Relaxed surfaces of TaScTi6N8 (Fm-3m)

Miller indices refer to the conventional cell with roughly a = 8.6 Å. A slab's termination, or an adsorbate's site, needn't be the most stable one. Unless it was free, the lattice is the bulk crystal's, which may come from another functional.

A (100) slab (16 N, 2 Sc, 2 Ta and 12 Ti atoms), relaxed in RPBE with the first 16 atoms held:
32
Lattice="6.1239 0 0 0 6.1239 0 0 0 21.4133" pbc="T T F"
N 0 0 6.148
N 3.062 3.062 6.131
N 3.062 0 6.202
N 0 3.062 6.202
Ti 1.543 1.543 6.347
Ti 4.581 1.543 6.347
Ti 1.543 4.581 6.347
Ti 4.581 4.581 6.347
Sc 0 0 8.383
Ti 3.062 0 8.383
N 1.544 1.544 8.383
N 4.58 1.544 8.383
Ti 0 3.062 8.383
Ta 3.062 3.062 8.383
N 1.544 4.58 8.383
N 4.58 4.58 8.383
N 3.062 0 10.546
Ti 1.558 1.558 10.506
Ti 4.566 1.558 10.506
N 0 3.062 10.546
Ti 1.558 4.566 10.506
Ti 4.566 4.566 10.506
N 0 0 10.579
N 3.062 3.062 10.588
Ti 3.062 0 12.538
Ti 0 3.062 12.538
Ta 0 0 12.563
Sc 3.062 3.062 12.737
N 1.499 1.499 12.766
N 4.625 1.499 12.766
N 1.499 4.625 12.766
N 4.625 4.625 12.766

A (100) slab (16 N, 2 Sc, 2 Ta and 12 Ti atoms), relaxed in RPBE with the first 16 atoms held:
32
Lattice="6.1239 0 0 0 6.1239 0 0 0 21.4133" pbc="T T F"
N 1.501 1.501 6.135
N 4.622 1.501 6.135
N 1.501 4.622 6.135
N 4.622 4.622 6.135
Sc 3.062 3.062 6.204
Ta 0 0 6.336
Ti 3.062 0 6.36
Ti 0 3.062 6.36
N 0 0 8.347
N 3.062 0 8.365
Ti 1.531 1.531 8.365
Ti 4.593 1.531 8.365
N 0 3.062 8.365
N 3.062 3.062 8.383
Ti 1.531 4.593 8.365
Ti 4.593 4.593 8.365
Sc 0 0 10.506
Ti 3.062 0 10.48
N 1.538 1.538 10.54
N 4.586 1.538 10.54
Ti 0 3.062 10.48
N 1.538 4.586 10.54
N 4.586 4.586 10.54
Ta 3.062 3.062 10.552
Ti 1.543 1.543 12.562
Ti 4.581 1.543 12.562
Ti 1.543 4.581 12.562
Ti 4.581 4.581 12.562
N 3.062 0 12.695
N 0 3.062 12.695
N 0 0 12.758
N 3.062 3.062 12.793

A (100) slab with H added as an adsorbate (1 H, 16 N, 2 Sc, 2 Ta and 12 Ti atoms), relaxed in RPBE with the first 16 atoms held:
33
Lattice="6.1239 0 0 0 6.1239 0 0 0 21.4133" pbc="T T F"
N 0 0 6.148
N 3.062 3.062 6.131
N 3.062 0 6.202
N 0 3.062 6.202
Ti 1.543 1.543 6.347
Ti 4.581 1.543 6.347
Ti 1.543 4.581 6.347
Ti 4.581 4.581 6.347
Sc 0 0 8.383
Ti 3.062 0 8.383
N 1.544 1.544 8.383
N 4.58 1.544 8.383
Ti 0 3.062 8.383
Ta 3.062 3.062 8.383
N 1.544 4.58 8.383
N 4.58 4.58 8.383
Ti 1.518 1.519 10.531
Ti 4.605 1.518 10.531
Ti 1.518 4.605 10.531
Ti 4.605 4.606 10.531
N 0 0 10.574
N 3.062 0 10.552
N 0 3.062 10.552
N 3.062 3.062 10.578
Ti 3.062 0.001 12.553
Ti 6.123 3.062 12.553
N 1.507 1.507 12.724
N 4.617 1.507 12.724
Sc 3.061 3.062 12.714
N 1.506 4.617 12.725
N 4.617 4.617 12.724
Ta 0 0 12.816
H 6.123 0.001 14.651

A (100) slab with H added as an adsorbate (1 H, 16 N, 2 Sc, 2 Ta and 12 Ti atoms), relaxed in RPBE with the first 16 atoms held:
33
Lattice="6.1239 0 0 0 6.1239 0 0 0 21.4133" pbc="T T F"
N 0 0 6.148
N 3.062 3.062 6.131
N 3.062 0 6.202
N 0 3.062 6.202
Ti 1.543 1.543 6.347
Ti 4.581 1.543 6.347
Ti 1.543 4.581 6.347
Ti 4.581 4.581 6.347
Sc 0 0 8.383
Ti 3.062 0 8.383
N 1.544 1.544 8.383
N 4.58 1.544 8.383
Ti 0 3.062 8.383
Ta 3.062 3.062 8.383
N 1.544 4.58 8.383
N 4.58 4.58 8.383
N 3.062 0 10.549
Ti 1.536 1.603 10.513
Ti 4.588 1.603 10.513
N 0 3.062 10.538
Ti 1.536 4.521 10.513
Ti 4.588 4.521 10.513
N 6.123 0 10.592
N 3.062 3.062 10.61
Ti 3.059 0 12.515
Ta 6.122 0 12.569
N 1.513 1.48 12.722
N 4.609 1.481 12.723
Ti 0.003 3.062 12.747
N 1.513 4.643 12.722
N 4.609 4.643 12.723
Sc 3.063 3.062 12.792
H 0.003 3.062 14.529
